Relaxed structures: Fm-3m BaS(100) on R-3m NaRhO2(10-14)

2 cells of BaS(100) on 2 of NaRhO2(10-14), with [010] along [20-2-1]; the film is strained by −2.6% and −3.0% in the plane and +1.2% along its normal. The learned potential PET-MAD placed the film on the substrate, for up to three pairs of terminations. DFT then relaxed up to 6 Å on each side of the interface, with the rest of the substrate held and the rest of the film rigid, and the same atoms of each slab alone.

The interface (12 Ba, 18 Na, 36 O, 18 Rh and 12 S atoms), relaxed in r2SCAN+rVV10:
96
Lattice="0 6.1989 0 -6.2216 0 0 0 0 50.4" pbc="T T F"
O -4.672 1.681 7.139
O -1.561 1.681 7.139
Na -3.113 6.116 7.103
Na -0.003 6.116 7.103
Rh -3.118 2.977 7.267
Rh -0.007 2.977 7.267
O -4.673 4.363 7.356
O -1.562 4.363 7.356
O -3.113 3.203 9.254
O -0.002 3.203 9.254
Na -4.669 1.426 9.408
Na -1.558 1.426 9.408
Rh -4.669 4.56 9.413
Rh -1.559 4.56 9.413
O -3.114 5.905 9.537
O -0.003 5.905 9.537
O -4.667 4.761 11.489
O -1.556 4.761 11.489
Na -3.111 3.026 11.609
Na -0.001 3.026 11.609
Rh -3.112 6.125 11.599
Rh -0.001 6.125 11.599
O -4.666 1.29 11.724
O -1.555 1.29 11.724
O -3.111 0.134 13.648
O 0 0.134 13.648
Rh -4.666 1.493 13.784
Rh -1.555 1.493 13.784
Na -4.666 4.592 13.784
Na -1.555 4.592 13.784
O -3.111 2.852 13.92
O 0 2.852 13.92
O -4.666 1.695 15.844
O -1.555 1.695 15.844
Rh -3.111 3.054 15.98
Rh 0 3.054 15.98
Na -3.111 6.153 15.98
Na 0 6.153 15.98
O -4.666 4.413 16.116
O -1.555 4.413 16.116
O -3.111 3.256 18.04
O 0 3.256 18.04
Na -4.666 1.516 18.175
Na -1.555 1.516 18.175
Rh -4.666 4.615 18.175
Rh -1.555 4.615 18.175
O -3.111 5.974 18.311
O 0 5.974 18.311
O -4.667 4.816 20.232
O -1.554 4.816 20.232
Na -3.11 3.062 20.379
Na 0.001 3.064 20.384
Rh -3.111 6.177 20.368
Rh 0 6.175 20.368
O -4.663 1.336 20.519
O -1.558 1.336 20.519
O -3.11 0.168 22.408
O 0.001 0.153 22.412
Rh -4.679 1.508 22.601
Rh -1.541 1.508 22.601
Na -4.639 4.579 22.551
Na -1.582 4.58 22.552
O 0 2.842 22.807
O -3.11 2.862 22.788
Na -6.219 5.928 24.617
Na -3.109 6.158 24.643
O -4.762 1.602 24.658
O -1.458 1.602 24.659
O -4.547 4.318 24.837
O -1.673 4.318 24.836
Rh -3.11 2.832 24.858
Rh 0.001 3.142 24.878
S -3.112 1.661 27.204
Ba -0.003 1.237 27.27
S -0.001 4.184 27.278
Ba -3.112 4.633 27.277
S -0.003 1.306 30.46
Ba -3.113 1.429 30.451
Ba -0.002 4.414 30.451
S -3.113 4.534 30.495
S -3.113 1.37 33.679
Ba -0.002 1.37 33.679
Ba -3.113 4.469 33.679
S -0.002 4.469 33.679
Ba -3.113 1.37 36.912
S -0.002 1.37 36.912
S -3.113 4.469 36.912
Ba -0.002 4.469 36.912
Ba -6.22 1.372 40.149
Ba -3.109 4.472 40.149
S -3.11 1.374 40.158
S -6.221 4.473 40.158
S -6.219 1.369 43.311
Ba -3.109 1.367 43.334
Ba -6.22 4.467 43.334
S -3.108 4.468 43.311

The strained slab of Fm-3m BaS(100) alone (12 Ba and 12 S atoms), relaxed in r2SCAN+rVV10:
24
Lattice="0 6.1989 0 -6.2216 0 0 0 0 30.24" pbc="T T F"
Ba -6.22 1.36 7.081
S -3.108 1.364 7.101
S -6.219 4.465 7.102
Ba -3.109 4.461 7.083
Ba -3.116 1.365 10.262
S -0.007 1.367 10.256
S -3.116 4.465 10.257
Ba -0.005 4.464 10.264
S -3.115 1.365 13.503
Ba -0.004 1.365 13.503
Ba -3.115 4.464 13.503
S -0.004 4.464 13.503
Ba -3.115 1.365 16.736
S -0.004 1.365 16.736
S -3.115 4.464 16.736
Ba -0.004 4.464 16.736
S -3.112 1.369 19.982
Ba 0 1.367 19.973
Ba -3.111 4.467 19.973
S -0.001 4.468 19.982
S -6.221 1.364 23.136
S -3.11 4.463 23.136
Ba -3.11 1.362 23.159
Ba 0 4.461 23.159
